Relaxed surfaces of CaCrO4 (I41/amd)

Miller indices refer to the conventional cell with roughly a = 7.2 Å, c = 6.3 Å. A slab's termination, or an adsorbate's site, needn't be the most stable one. Unless it was free, the lattice is the bulk crystal's, which may come from another functional.

A (100) slab (6 Ca, 6 Cr and 24 O atoms), relaxed in r2SCAN+rVV10:
36
Lattice="6.2382 0 0 0 7.1888 0 0 0 24.8066" pbc="T T F"
O 2.893 1.797 7.53
O 3.345 5.392 7.53
O 4.947 0.5 8.718
O 4.947 3.095 8.718
O 1.291 4.094 8.718
O 1.291 6.689 8.718
Cr 3.923 1.797 8.763
Cr 2.315 5.392 8.763
Ca 0.833 1.797 8.87
Ca 5.405 5.392 8.87
O 2.957 1.797 10.103
O 3.281 5.392 10.103
O 0.236 1.797 11.107
O 6.002 5.392 11.107
O 4.478 0.497 12.403
Ca 2.368 1.797 12.403
Cr 5.472 1.797 12.403
O 4.478 3.098 12.403
O 1.76 4.091 12.403
Cr 0.766 5.392 12.403
Ca 3.87 5.392 12.403
O 1.76 6.692 12.403
O 0.236 1.797 13.7
O 6.002 5.392 13.7
O 2.957 1.797 14.704
O 3.281 5.392 14.704
Ca 0.833 1.797 15.937
Ca 5.405 5.392 15.937
Cr 3.923 1.797 16.043
Cr 2.315 5.392 16.043
O 4.947 0.5 16.089
O 4.947 3.095 16.089
O 1.291 4.094 16.089
O 1.291 6.689 16.089
O 2.893 1.797 17.276
O 3.345 5.392 17.276

A (310) slab (10 Ca, 10 Cr and 40 O atoms), relaxed in r2SCAN+rVV10:
60
Lattice="6.2382 0 0 -3.1191 11.3666 0 0 0 27.7143" pbc="T T F"
O -0.337 8.255 7.512
O 1.828 9.688 8.275
O 0.182 4.684 8.666
Cr 0.746 8.548 8.684
Ca 3.869 8.463 8.843
O 1.719 7.243 9.041
O 4.356 6.292 9.375
O -0.224 1.262 9.812
Cr -0.839 5.085 9.836
Ca 2.244 5.14 9.93
O -0.227 8.991 9.96
O 4.387 3.839 10.214
O 1.816 2.901 10.497
O 3.331 9.223 10.942
Cr 0.807 1.683 10.972
Ca 3.95 1.718 11.071
O 0.128 5.517 11.101
O 1.844 0.452 11.352
O 1.36 10.896 11.768
O 2.862 5.84 12.057
Ca -0.777 9.663 12.13
O -0.157 2.124 12.238
Cr 2.337 9.65 12.176
O 1.327 8.429 12.592
O -1.378 7.479 12.878
O 3.364 2.443 13.192
Ca 0.737 6.249 13.29
Cr 3.871 6.244 13.287
O 3.341 10.06 13.399
O -1.367 5.012 13.692
O 1.367 4.081 14.022
O -0.222 10.4 14.315
Ca -0.737 2.844 14.424
Cr 2.367 2.849 14.428
O 2.874 6.65 14.523
O 1.378 1.614 14.837
O 4.912 0.664 15.123
O 0.157 6.969 15.477
Cr 0.782 10.81 15.539
Ca -2.342 10.797 15.584
O 3.376 3.253 15.658
O 1.759 9.564 15.947
O -1.844 8.641 16.362
O -0.128 3.576 16.613
Ca 2.288 7.375 16.643
Cr -0.807 7.41 16.742
O -0.212 11.237 16.773
O 4.422 6.192 17.218
O 1.851 5.255 17.5
O 0.227 0.102 17.754
Ca 3.994 3.953 17.784
Cr 0.839 4.008 17.879
O 0.224 7.831 17.902
O 1.882 2.801 18.339
O 4.519 1.85 18.673
Ca 2.369 0.63 18.871
Cr 5.492 0.545 19.03
O -0.182 4.409 19.049
O 1.291 10.772 19.439
O 0.337 0.838 20.203

A (110) slab (6 Ca, 6 Cr and 24 O atoms), relaxed in r2SCAN+rVV10:
36
Lattice="5.9639 0 0 -2.7014 5.317 0 0 0 29.5651" pbc="T T F"
O 0.542 0.018 7.462
O 4.071 2.641 7.462
Cr -2.026 3.988 8.359
Ca 2.307 1.329 8.524
O 2.584 3.67 9.277
O -0.672 4.306 9.277
O 3.973 0.975 10.071
O 0.64 1.684 10.071
Ca 0.956 3.988 10.94
Cr -0.675 1.329 10.985
O 5.538 0 11.902
O -0.925 2.658 11.902
O 2.05 2.66 12.584
O -0.138 5.315 12.584
Cr 2.307 1.329 13.503
Ca -2.026 3.988 13.52
O 1 0.963 14.422
O 3.613 1.696 14.422
O -0.35 3.621 15.143
O 2.262 4.354 15.143
Ca -0.675 1.329 16.045
Cr 0.956 3.988 16.062
O 3.401 0.002 16.981
O 1.212 2.657 16.981
O 0.426 0 17.663
O 4.187 2.659 17.663
Ca 2.307 1.329 18.625
Cr -2.026 3.988 18.58
O 2.623 3.633 19.494
O -0.711 4.342 19.494
O 3.935 1.011 20.288
O 0.678 1.647 20.288
Ca 0.956 3.988 21.041
Cr -0.675 1.329 21.206
O -0.808 2.677 22.103
O 2.72 5.299 22.103

A (100) slab (10 Ca, 10 Cr and 40 O atoms), relaxed in r2SCAN+rVV10 with the first 16 atoms held:
60
Lattice="6.2382 0 0 0 7.1888 0 0 0 31.9954" pbc="T T F"
O 0.218 1.797 13.702
O 6.02 5.392 13.702
O 2.901 1.797 14.699
O 3.337 5.392 14.699
O 4.897 0.498 15.998
Ca 0.78 1.797 15.998
Cr 3.899 1.797 15.998
O 4.897 3.096 15.998
O 1.341 4.093 15.998
Cr 2.339 5.392 15.998
Ca 5.458 5.392 15.998
O 1.341 6.691 15.998
O 2.901 1.797 17.297
O 3.337 5.392 17.297
O 0.218 1.797 18.293
O 6.02 5.392 18.293
O 2.893 1.797 7.523
O 3.346 5.392 7.523
O 4.946 0.5 8.712
O 4.946 3.095 8.712
O 1.292 4.094 8.712
O 1.292 6.689 8.712
Cr 3.922 1.797 8.756
Cr 2.316 5.392 8.756
Ca 0.831 1.797 8.868
Ca 5.407 5.392 8.868
O 2.954 1.797 10.095
O 3.284 5.392 10.095
O 0.231 1.797 11.107
O 6.007 5.392 11.107
O 4.467 0.497 12.406
Ca 2.354 1.797 12.386
Cr 5.463 1.797 12.404
O 4.467 3.097 12.406
O 1.771 4.092 12.406
Cr 0.775 5.392 12.404
Ca 3.885 5.392 12.386
O 1.771 6.692 12.406
O 4.467 0.497 19.589
Ca 2.354 1.797 19.609
Cr 5.463 1.797 19.592
O 4.467 3.097 19.589
O 1.771 4.092 19.589
Cr 0.775 5.392 19.592
Ca 3.885 5.392 19.609
O 1.771 6.692 19.589
O 0.231 1.797 20.888
O 6.007 5.392 20.888
O 2.954 1.797 21.9
O 3.284 5.392 21.9
Ca 0.831 1.797 23.127
Ca 5.407 5.392 23.127
Cr 3.922 1.797 23.239
Cr 2.316 5.392 23.239
O 4.946 0.5 23.283
O 4.946 3.095 23.283
O 1.292 4.094 23.283
O 1.292 6.689 23.283
O 2.893 1.797 24.472
O 3.346 5.392 24.472
